Relaxed surfaces of Ca2WO5 (Pnma)

Miller indices refer to the conventional cell with roughly a = 7.0 Å, b = 5.4 Å, c = 10.4 Å. A slab's termination, or an adsorbate's site, needn't be the most stable one. Unless it was free, the lattice is the bulk crystal's, which may come from another functional.

A (100) slab (16 Ca, 40 O and 8 W atoms), relaxed in r2SCAN+rVV10 with the first 26 atoms held:
64
Lattice="5.3664 0 0 0 10.4594 0 0 0 29.2529" pbc="T T F"
O 2.696 4.153 12.115
O 5.353 4.153 12.115
Ca 4.025 6.079 12.274
W 4.025 9.806 12.438
O 1.342 6.464 12.706
O 4.025 1.234 13.003
W 1.342 4.576 13.271
Ca 1.342 0.849 13.435
O 0.013 9.383 13.593
O 2.67 9.383 13.593
O 1.342 2.988 14.213
Ca 4.025 2.839 14.598
O 0 5.23 14.626
O 2.683 5.23 14.626
Ca 1.342 7.62 14.655
O 4.025 7.472 15.04
O 2.696 1.076 15.659
O 5.353 1.076 15.659
Ca 4.025 9.61 15.817
W 4.025 5.883 15.982
O 1.342 9.225 16.25
O 4.025 3.996 16.547
W 1.342 0.653 16.815
Ca 1.342 4.38 16.979
O 0.013 6.306 17.137
O 2.67 6.306 17.137
O 4.066 7.161 7.856
Ca 3.354 2.598 7.979
O 2.489 0.486 8.149
O 2.54 4.742 8.078
O 5.115 1.193 8.859
W 3.85 5.774 8.942
Ca 4.002 9.291 8.923
O 4.668 3.988 9.107
O 0.933 9.231 9.258
W 1.298 0.579 9.576
O 2.074 2.308 9.947
Ca 1.266 4.454 10.036
O 5.262 6.223 10.12
O 2.697 6.284 10.249
O 2.971 10.39 10.858
Ca 4.13 2.321 11.015
Ca 1.202 7.885 10.977
O 0.386 0.398 11.326
O 4.278 8.29 11.43
O 1.595 2.169 17.823
O 3.069 10.061 17.927
Ca 1.447 8.139 18.238
Ca 3.885 2.575 18.276
O 0.288 0.069 18.395
O 0.014 4.176 19.004
O 2.579 4.237 19.133
Ca 3.95 6.006 19.217
O 4.758 8.152 19.306
W 3.982 9.88 19.677
O 3.616 1.229 19.995
O 1.985 6.471 20.146
Ca 1.318 1.169 20.33
W 1.167 4.685 20.311
O 2.431 9.267 20.394
O 5.172 9.973 21.104
O 5.223 5.717 21.175
Ca 0.671 7.861 21.274
O 1.382 3.298 21.397

A (111) slab (24 Ca, 60 O and 12 W atoms), relaxed in r2SCAN+rVV10 with the first 40 atoms held:
96
Lattice="8.8902 0 0 3.2394 11.3006 0 0 0 26.9059" pbc="T T F"
O 5.233 2.038 11.313
Ca 2.452 3.421 11.404
O 1.62 0.81 11.473
Ca 7.824 1.729 11.47
O 7.684 6.46 11.473
Ca 4.026 9.5 11.542
Ca 7.545 11.192 11.476
O 10.136 10.882 11.633
O 7.204 3.886 11.845
Ca 10.37 7.114 12.119
O 4.071 7.224 12.448
O 9.694 4.894 12.459
O 3.724 4.542 12.903
W 7.956 5.141 12.973
O 5.58 10.125 13.069
O 3.629 1.236 13.274
Ca 6.852 8.274 13.352
O 10.99 8.915 13.363
W 10.239 10.601 13.438
O 0 0 13.453
W 1.891 0.7 13.468
O 1.14 2.386 13.543
O 6.065 5.65 13.453
Ca 5.278 3.026 13.554
O 8.5 10.064 13.632
O 6.549 1.176 13.837
W 4.174 6.16 13.933
O 8.406 6.758 14.003
O 2.435 6.407 14.447
O 8.059 4.076 14.458
Ca 1.759 4.187 14.787
O 4.925 7.415 15.061
O 1.994 0.419 15.273
Ca 4.585 0.109 15.43
Ca 8.103 1.801 15.364
O 4.445 4.84 15.433
Ca 4.305 9.572 15.436
O 10.51 10.491 15.433
Ca 9.677 7.88 15.502
O 6.896 9.262 15.593
O 4.574 2.131 7.642
O 1.518 1.362 7.707
O 3.329 6.92 7.707
Ca 3.653 0.034 7.954
Ca 2.725 3.351 7.992
O 10.182 5.159 8.272
O 7.078 8.868 8.374
Ca 4.671 8.561 8.505
W 2.079 6.665 8.968
O 6.824 6.179 9.094
O 9.327 7.52 9.129
O 6.892 2.764 9.229
O 5.295 0.299 9.356
W 5.195 2.277 9.435
O 5.226 10.559 9.36
W 1.239 1.006 9.477
O 8.462 0.289 9.627
O 4.33 3.947 9.628
Ca 8.255 4.522 9.609
Ca 9.983 9.947 9.606
O 3.094 1.705 9.704
W 7.334 7.797 9.829
O 2.777 8.409 9.822
O 9.583 2.767 10.043
O 2.605 5.841 10.479
O 5.655 8.061 10.522
Ca 5.19 5.642 10.983
O 8.223 8.962 11.002
O 6.453 3.231 16.406
Ca 7.411 5.403 16.375
O 9.858 5.652 16.537
O 9.538 3.022 16.662
O 4.197 1.752 16.871
Ca 3.724 6.5 17.088
O 11.148 8.442 17.109
O 8.752 10.047 17.21
O 3.654 10.809 17.313
W 4.915 3.585 17.357
O 3.068 4.025 17.426
W 6.863 9.05 17.389
W 10.795 10.352 17.445
Ca 1.977 1.35 17.488
O 5.251 8.33 17.535
O 7.117 0.871 17.586
O 5.467 5.253 17.835
O 7.909 7.607 17.775
W 10.089 4.492 18.075
O 6.51 10.586 18.34
O 8.344 4.847 18.497
Ca 5.12 0.552 18.632
Ca 7.76 2.731 18.627
O 5.433 2.813 18.94
Ca 9.858 7.735 18.899
O 2.052 5.832 19.007
O 1.173 2.94 19.113
O 10.416 9.969 19.185

A (011) slab (24 Ca, 60 O and 12 W atoms), relaxed in r2SCAN+rVV10 with the first 42 atoms held:
96
Lattice="7.0878 0 0 0 11.7557 0 0 0 29.344" pbc="T T F"
O 6.055 3.689 11.805
O 4.577 9.567 11.805
Ca 0.029 1.514 12.182
Ca 3.515 7.392 12.182
O 3.544 4.653 12.285
O 0 10.531 12.285
Ca 3.573 1.914 12.387
Ca 7.059 7.792 12.387
O 1.033 5.617 12.764
O 2.511 11.495 12.764
O 1.623 2.943 12.915
O 1.92 8.821 12.915
W 2.188 4.622 13.777
W 1.356 10.5 13.777
Ca 5.897 4.796 13.866
Ca 4.735 10.674 13.866
O 6.055 2.476 14.169
O 4.577 8.354 14.169
O 0.414 0.157 14.502
O 3.13 6.035 14.502
O 3.544 3.428 14.672
O 0 9.306 14.672
O 3.958 0.821 14.842
O 6.674 6.699 14.842
O 1.033 4.38 15.175
O 2.511 10.258 15.175
Ca 1.191 2.06 15.478
Ca 2.353 7.938 15.478
W 4.9 2.234 15.567
W 5.732 8.112 15.567
O 5.464 3.914 16.429
O 5.167 9.791 16.429
O 6.055 1.24 16.58
O 4.577 7.117 16.58
Ca 3.515 4.943 16.957
Ca 0.029 10.82 16.957
O 3.544 2.203 17.059
O 0 8.081 17.059
Ca 7.059 5.342 17.162
Ca 3.573 11.22 17.162
O 1.033 3.167 17.539
O 2.511 9.045 17.539
O 2.386 5.965 7.476
O 0.057 0.881 7.658
O 3.014 1.675 7.788
O 0.864 8.18 7.888
Ca 7.087 10.34 8.04
Ca 2.92 3.908 8.211
O 1.901 11.046 8.617
W 1.57 1.142 8.784
Ca 5.178 1.315 8.798
W 2.04 7.147 8.767
O 1.102 2.981 9.121
O 5.87 5.075 9.342
O 3.415 8.164 9.342
Ca 5.785 7.342 9.4
O 4.698 10.934 9.381
O 3.214 5.499 9.905
O 4.23 3.027 10.01
O 6.877 0.376 10.124
O 6.727 9.278 10.082
O 0.917 6.758 10.153
O 2.288 1.051 10.494
W 4.781 4.628 10.732
Ca 2.603 10.489 10.652
Ca 0.926 4.513 10.76
W 5.762 10.712 10.88
O 5.419 6.421 11.527
O 5.105 0.379 11.993
O 1.561 0.599 17.351
O 1.875 6.313 17.817
W 2.219 2.023 18.464
W 1.237 8.106 18.612
Ca 4.47 8.221 18.584
Ca 6.147 2.245 18.692
O 5.832 11.683 18.85
O 3.333 0.603 19.22
O 4.461 5.976 19.191
O 3.183 3.456 19.262
O 0.686 9.707 19.334
O 6.758 7.235 19.439
Ca 2.241 5.392 19.944
O 1.155 1.8 19.963
O 6.959 4.57 20.002
O 2.326 7.659 20.002
O 4.646 9.753 20.223
Ca 1.634 11.419 20.546
W 5.584 5.587 20.577
W 5.113 11.592 20.56
O 5.445 1.688 20.727
Ca 6.464 8.826 21.133
Ca 3.543 2.394 21.304
O 4.408 4.554 21.456
O 6.558 11.059 21.556
O 3.601 0.098 21.686
O 5.93 6.769 21.868

A (110) slab (24 Ca, 60 O and 12 W atoms), relaxed in r2SCAN+rVV10 with the first 40 atoms held:
96
Lattice="8.8902 0 0 0 10.4594 0 0 0 28.7684" pbc="T T F"
O 8.086 6.306 11.809
O 3.657 9.383 11.788
O 1.686 7.472 11.995
Ca 6.438 8.069 12.228
Ca 2.038 2.839 12.262
O 6.791 2.242 12.495
O 0.39 1.076 12.681
O 4.819 4.153 12.701
Ca 7.41 4.38 12.964
W 7.542 0.653 13.063
O 3.31 1.234 13.225
O 5.651 0 13.315
O 1.206 5.23 13.315
O 7.992 9.225 13.404
W 3.76 9.806 13.566
Ca 3.891 6.079 13.665
O 6.482 6.306 13.928
O 2.021 9.383 13.948
O 4.511 8.217 14.134
Ca 4.864 2.391 14.401
Ca 0.373 7.62 14.367
O 0.726 2.988 14.634
O 7.645 1.076 14.841
O 3.216 4.153 14.82
Ca 1.345 0.849 15.103
W 1.477 4.576 15.203
O 6.135 3.996 15.364
O 4.031 0 15.454
O 8.476 5.23 15.454
O 1.927 6.464 15.543
W 6.586 5.883 15.705
Ca 6.717 9.61 15.804
O 4.847 6.306 16.088
O 0.417 9.383 16.067
O 7.337 7.472 16.274
Ca 7.689 2.839 16.541
Ca 3.199 8.069 16.506
O 3.551 2.242 16.773
O 6.041 1.076 16.959
O 1.58 4.153 16.98
O 2.935 0.99 7.903
O 7.098 8.34 7.959
Ca 0.492 8.048 8.419
O 8.77 10.297 8.382
O 0.674 2.37 8.697
W 1.503 0.715 8.865
O 6.242 0.797 8.964
Ca 2.194 4.1 9.175
O 4.27 5.515 9.236
O 2.055 9.286 9.341
W 7 9.62 9.303
Ca 6.463 6.557 9.484
O 1.085 6.155 9.583
O 5.46 8.836 9.948
Ca 7.7 2.378 10.196
Ca 4.308 0.64 10.327
O 3.935 2.973 10.336
Ca 3.388 7.575 10.318
O 8.118 8.361 10.271
O 6.456 4.334 10.382
O 1.967 1.078 10.583
W 4.709 4.566 10.897
O 7.478 0.133 11.043
O 0.366 3.981 11.13
O 2.752 5.059 11.302
W 0.906 5.835 11.456
O 5.058 6.455 11.46
Ca 0.976 9.569 11.619
Ca 4.261 4.339 17.15
W 4.331 0.605 17.312
O 0.179 1.226 17.308
O 2.484 10.288 17.466
O 4.871 9.211 17.638
O 6.649 5.362 17.725
W 0.528 9.796 17.871
O 3.27 6.308 18.186
Ca 1.849 2.346 18.45
Ca 0.929 5.87 18.441
O 1.302 8.203 18.433
O 7.671 9.564 18.387
O 6.009 3.131 18.497
Ca 6.427 7.607 18.572
O 8.668 3.606 18.82
O 4.152 0.925 19.185
Ca 7.664 1.327 19.284
O 3.182 4.056 19.427
O 0.967 0.285 19.532
W 7.127 4.39 19.465
Ca 3.043 9.33 19.594
O 7.885 6.026 19.804
W 3.733 5.945 19.904
O 4.563 7.6 20.071
Ca 4.745 2.818 20.349
O 5.357 5.067 20.387
O 7.029 3.11 20.809
O 2.302 6.22 20.866

A (001) slab (8 Ca, 20 O and 4 W atoms), relaxed in r2SCAN+rVV10 with the first 12 atoms held:
32
Lattice="5.3664 0 0 0 7.0878 0 0 0 25.0308" pbc="T T F"
Ca 1.342 5.897 10.75
O 2.696 1.033 10.977
O 5.353 1.033 10.977
O 4.025 5.464 11.134
O 1.342 3.13 12.143
Ca 4.025 3.515 12.291
Ca 4.025 7.059 12.74
O 1.342 6.674 12.888
O 4.025 1.92 13.896
O 2.696 4.577 14.054
O 5.353 4.577 14.054
Ca 1.342 2.353 14.281
O 4.025 3.728 7.769
Ca 1.342 3.958 8.007
O 1.342 1.819 8.689
O 2.692 6.017 8.763
O 5.357 6.017 8.763
Ca 4.025 1.021 9.021
W 4.025 4.847 9.252
O 0.042 3.639 9.994
O 2.641 3.639 9.994
W 1.342 2.168 10.56
W 1.342 5.712 14.47
O 0.042 0.095 15.037
O 2.641 0.095 15.037
W 4.025 1.303 15.779
Ca 4.025 4.565 16.009
O 2.692 2.473 16.268
O 5.357 2.473 16.268
O 1.342 5.363 16.342
Ca 1.342 0.414 17.024
O 4.025 0.184 17.262

A (001) slab (16 Ca, 40 O and 8 W atoms), relaxed in r2SCAN+rVV10 with the first 36 atoms held:
64
Lattice="5.3664 0 0 0 7.0878 0 0 0 35.4901" pbc="T T F"
O 1.342 3.13 12.143
Ca 4.025 3.515 12.291
Ca 4.025 7.059 12.74
O 1.342 6.674 12.888
O 4.025 1.92 13.896
O 2.696 4.577 14.054
O 5.353 4.577 14.054
Ca 1.342 2.353 14.281
W 1.342 5.732 14.477
O 0 0 15.13
O 2.683 0 15.13
W 4.025 1.356 15.784
Ca 4.025 4.735 15.98
O 0.013 2.511 16.207
O 2.67 2.511 16.207
O 1.342 5.167 16.364
O 4.025 0.414 17.372
Ca 1.342 0.029 17.521
Ca 1.342 3.573 17.969
O 4.025 3.958 18.118
O 1.342 1.623 19.126
O 0.013 6.055 19.283
O 2.67 6.055 19.283
Ca 4.025 1.191 19.511
W 4.025 4.9 19.706
O 0 3.544 20.36
O 2.683 3.544 20.36
W 1.342 2.188 21.013
Ca 1.342 5.897 21.209
O 2.696 1.033 21.436
O 5.353 1.033 21.436
O 4.025 5.464 21.594
O 1.342 3.13 22.602
Ca 4.025 3.515 22.75
Ca 4.025 7.059 23.199
O 1.342 6.674 23.348
O 4.025 3.707 7.789
Ca 1.342 3.99 8.012
O 1.342 1.852 8.681
O 2.691 6.012 8.74
O 5.359 6.012 8.74
Ca 4.025 1.02 8.981
W 4.025 4.851 9.254
O 0.046 3.664 10.017
O 2.637 3.664 10.017
W 1.342 2.163 10.554
Ca 1.342 5.872 10.758
O 2.72 1.03 10.923
O 5.33 1.03 10.923
O 4.025 5.522 11.121
O 4.025 1.978 24.369
O 2.72 4.574 24.567
O 5.33 4.574 24.567
Ca 1.342 2.328 24.733
W 1.342 5.707 24.936
O 0.046 0.12 25.473
O 2.637 0.12 25.473
W 4.025 1.307 26.236
Ca 4.025 4.564 26.509
O 2.691 2.468 26.75
O 5.359 2.468 26.75
O 1.342 5.396 26.809
Ca 1.342 0.446 27.479
O 4.025 0.163 27.701

A (110) slab (40 Ca, 100 O and 20 W atoms), relaxed in r2SCAN+rVV10 with the first 62 atoms held:
160
Lattice="8.8902 0 0 0 10.4594 0 0 0 37.3253" pbc="T T F"
O 0.726 2.988 14.634
O 7.645 1.076 14.841
O 3.216 4.153 14.82
Ca 1.345 0.849 15.103
W 1.477 4.576 15.203
O 6.135 3.996 15.364
O 4.031 0 15.454
O 8.476 5.23 15.454
O 1.927 6.464 15.543
W 6.586 5.883 15.705
Ca 6.717 9.61 15.804
O 4.847 6.306 16.088
O 0.417 9.383 16.067
O 7.337 7.472 16.274
Ca 7.689 2.839 16.541
Ca 3.199 8.069 16.506
O 3.551 2.242 16.773
O 6.041 1.076 16.959
O 1.58 4.153 16.98
Ca 4.171 4.38 17.242
W 4.302 0.653 17.342
O 0.071 1.234 17.503
O 2.411 0 17.593
O 6.857 5.23 17.593
O 4.752 9.225 17.683
W 0.521 9.806 17.844
Ca 0.652 6.079 17.944
O 3.243 6.306 18.206
O 7.672 9.383 18.227
O 1.272 8.217 18.413
Ca 6.024 7.62 18.645
Ca 1.624 2.391 18.68
O 6.377 2.988 18.912
O 4.406 1.076 19.119
O 8.866 4.153 19.098
Ca 6.996 0.849 19.382
W 7.128 4.576 19.481
O 2.896 3.996 19.643
O 0.792 0 19.732
O 5.237 5.23 19.732
O 7.578 6.464 19.822
W 3.346 5.883 19.983
Ca 3.478 9.61 20.083
O 6.068 9.383 20.345
O 1.607 6.306 20.366
O 4.097 7.472 20.552
Ca 4.45 2.839 20.819
Ca 8.849 8.069 20.785
O 0.312 2.242 21.052
O 2.802 1.076 21.238
O 7.231 4.153 21.258
Ca 0.932 4.38 21.521
W 1.063 0.653 21.62
O 5.721 1.234 21.782
O 8.062 0 21.871
O 3.617 5.23 21.871
O 1.513 9.225 21.961
W 6.172 9.806 22.123
Ca 6.303 6.079 22.222
O 0.004 6.306 22.485
O 4.433 9.383 22.505
O 6.923 8.217 22.691
O 2.9 1.227 7.939
O 7.193 8.276 8.077
O 8.856 10.253 8.265
Ca 0.642 8.045 8.39
O 0.552 2.365 8.708
O 6.333 0.733 8.909
W 1.466 0.766 8.853
Ca 2.212 3.961 9.086
O 4.009 5.491 9.243
O 2.236 9.364 9.223
W 7.141 9.609 9.361
O 0.801 5.931 9.496
Ca 6.984 6.543 9.772
Ca 4.278 0.585 10.024
O 5.637 8.868 10.124
Ca 7.608 2.42 10.172
O 4.117 2.896 10.177
O 6.435 4.387 10.187
Ca 3.583 7.658 10.223
O 8.394 8.447 10.268
O 1.907 1.105 10.582
W 4.701 4.551 10.75
O 7.676 0.215 11.017
O 0.203 3.892 11.281
O 2.628 4.744 11.264
W 0.903 5.71 11.384
O 5.043 6.429 11.419
O 1.862 7.267 11.715
Ca 1.067 9.5 11.654
O 3.607 9.55 11.749
O 8.104 6.334 11.781
Ca 1.887 2.746 12.364
Ca 6.258 8.127 12.435
O 6.904 2.277 12.5
O 4.881 4.118 12.559
O 0.481 0.964 12.872
Ca 7.468 4.398 13.024
W 7.585 0.65 13.063
O 5.686 0.017 13.218
O 1.118 5.304 13.341
O 3.199 1.243 13.414
O 7.971 9.206 13.388
W 3.738 9.866 13.549
Ca 3.938 6.031 13.589
O 6.512 6.315 13.934
O 2.05 9.259 13.928
O 4.542 8.247 14.063
Ca 4.906 2.446 14.252
Ca 0.305 7.571 14.437
Ca 7.343 2.341 22.888
Ca 2.742 7.675 23.073
O 3.107 3.017 23.263
O 1.136 1.086 23.392
O 5.598 4.029 23.397
Ca 3.71 0.801 23.736
W 3.911 4.637 23.776
O 8.568 3.977 23.938
O 4.449 6.473 23.911
O 6.53 0.074 23.985
O 1.963 5.247 24.107
W 0.064 5.88 24.263
Ca 0.18 9.628 24.301
O 7.167 6.194 24.454
O 0.745 7.507 24.825
O 2.767 9.348 24.766
Ca 1.391 2.897 24.891
Ca 5.761 7.975 24.961
O 8.435 1.104 25.544
O 5.787 2.038 25.61
O 4.042 4.32 25.577
Ca 6.581 4.27 25.671
W 6.745 0.48 25.941
O 2.606 1.199 25.906
O 7.445 9.122 26.044
O 5.021 9.974 26.062
O 8.862 5.445 26.309
W 2.947 9.781 26.575
O 5.741 6.335 26.743
Ca 4.066 2.428 27.102
O 8.144 3.217 27.058
O 3.532 8.126 27.148
O 1.213 9.617 27.138
O 2.011 3.639 27.201
Ca 0.04 7.65 27.153
Ca 3.371 5.815 27.302
Ca 0.665 1.313 27.553
O 6.847 0.701 27.83
W 0.508 4.379 27.964
O 3.64 0.262 28.083
O 5.413 4.135 28.102
Ca 5.436 9.19 28.239
O 1.316 5.963 28.416
W 6.182 5.996 28.473
O 7.097 7.595 28.617
Ca 7.006 2.815 28.936
O 7.682 5.023 29.06
O 0.455 3.046 29.248
O 4.749 6.456 29.387

A (011) slab (40 Ca, 100 O and 20 W atoms), relaxed in r2SCAN+rVV10 with the first 62 atoms held:
160
Lattice="7.0878 0 0 0 11.7557 0 0 0 38.8933" pbc="T T F"
O 3.958 0.821 14.842
O 6.674 6.699 14.842
O 1.033 4.38 15.175
O 2.511 10.258 15.175
Ca 1.191 2.06 15.478
Ca 2.353 7.938 15.478
W 4.9 2.234 15.567
W 5.732 8.112 15.567
O 5.464 3.914 16.429
O 5.167 9.791 16.429
O 6.055 1.24 16.58
O 4.577 7.117 16.58
Ca 3.515 4.943 16.957
Ca 0.029 10.82 16.957
O 3.544 2.203 17.059
O 0 8.081 17.059
Ca 7.059 5.342 17.162
Ca 3.573 11.22 17.162
O 1.033 3.167 17.539
O 2.511 9.045 17.539
O 1.623 0.493 17.69
O 1.92 6.371 17.69
W 2.188 2.172 18.551
Ca 5.897 2.346 18.641
W 1.356 8.05 18.551
Ca 4.735 8.224 18.641
O 6.055 0.027 18.944
O 4.577 5.904 18.944
O 3.13 3.586 19.276
O 0.414 9.463 19.276
O 3.544 0.978 19.447
O 0 6.856 19.447
O 6.674 4.249 19.617
O 3.958 10.127 19.617
O 1.033 1.93 19.95
O 2.511 7.808 19.95
Ca 2.353 5.488 20.253
W 5.732 5.662 20.342
Ca 1.191 11.366 20.253
W 4.9 11.54 20.342
O 5.464 1.464 21.204
O 5.167 7.342 21.204
O 4.577 4.668 21.354
O 6.055 10.546 21.354
Ca 3.515 2.493 21.732
Ca 0.029 8.371 21.732
O 0 5.631 21.834
O 3.544 11.509 21.834
Ca 7.059 2.892 21.936
Ca 3.573 8.77 21.936
O 1.033 0.717 22.314
O 2.511 6.595 22.314
O 1.92 3.921 22.464
O 1.623 9.799 22.464
W 1.356 5.6 23.326
W 2.188 11.478 23.326
Ca 4.735 5.775 23.415
Ca 5.897 11.652 23.415
O 4.577 3.455 23.718
O 6.055 9.333 23.718
O 3.13 1.136 24.051
O 0.414 7.014 24.051
O 2.863 2.171 7.54
O 7.044 1.311 7.781
Ca 7.035 10.733 7.764
O 6.827 8.342 7.877
O 1.47 6.177 8.169
O 1.958 11.438 8.198
Ca 2.828 4.339 8.256
W 1.613 1.473 8.667
O 2.735 8.614 8.745
Ca 4.953 1.497 8.848
W 1.148 7.771 8.888
O 5.146 10.978 9.104
Ca 4.862 7.754 9.302
O 1.258 3.206 9.359
O 4.387 3.506 9.592
O 5.922 5.729 9.561
O 0.45 9.8 9.851
O 2.822 1.156 10.13
O 3.359 5.98 10.211
Ca 2.828 10.625 10.156
O 0.09 0.553 10.275
Ca 0.848 5.018 10.584
O 0.809 7.355 10.587
W 6.152 10.735 10.726
W 4.843 4.856 10.778
O 4.895 9.26 11.005
O 6.189 3.801 11.58
O 5.178 0.237 11.837
O 5.335 6.263 12.082
Ca 7.014 1.729 12.237
Ca 3.473 1.755 12.283
O 3.608 4.233 12.252
Ca 3.329 7.218 12.361
O 6.959 10.184 12.383
O 2.485 11.258 12.514
Ca 6.862 7.82 12.639
O 1.246 5.644 12.707
O 1.648 2.774 13.165
O 1.854 8.632 13.211
W 1.435 10.428 13.733
W 2.196 4.513 13.779
Ca 5.611 4.831 13.88
Ca 5.092 10.75 13.903
O 5.989 2.532 14.13
O 4.677 8.428 14.082
O 0.427 0.145 14.305
O 3.252 5.952 14.41
O 3.543 3.46 14.801
O 7.077 9.374 14.803
O -0.001 4.374 24.093
O 3.533 10.216 24.091
O 6.796 1.883 24.484
O 3.971 7.69 24.588
O 2.445 5.303 24.763
O 1.133 11.162 24.812
Ca 2.067 3.003 25.013
Ca 1.548 8.84 24.991
W 5.739 3.322 25.115
W 4.979 9.163 25.16
O 5.192 5.061 25.728
O 5.398 10.958 25.682
O 4.79 2.191 26.186
Ca 3.318 0.015 26.254
O 6.029 8.332 26.379
Ca 6.873 0.617 26.533
O 3.415 9.406 26.51
O 0.064 3.602 26.641
Ca 7.017 6.08 26.61
Ca 3.47 6.105 26.656
O 1.791 1.571 26.811
O 1.634 7.598 27.056
O 2.645 4.033 27.313
O 1.351 10.33 27.889
W 1.299 2.979 28.115
W 2.608 8.855 28.168
O 4.353 0.479 28.307
Ca 4.392 2.816 28.31
O 3.634 7.281 28.618
O 6.903 1.855 28.682
Ca 6.372 8.966 28.737
O 6.366 6.679 28.763
O 3.994 9.79 29.042
O 2.378 2.106 29.333
O 0.843 4.328 29.301
O 4.802 4.629 29.534
Ca 1.318 0.08 29.592
O 1.602 8.612 29.789
W 4.692 0.063 30.005
Ca 1.41 6.337 30.045
O 6.279 10.976 30.149
W 5.157 6.362 30.227
Ca 6.372 3.496 30.638
O 5.014 1.658 30.724
O 5.502 8.152 30.695
O 3.284 11.248 31.016
O 3.5 6.524 31.112
Ca 3.491 8.857 31.129
O 6.407 5.663 31.354
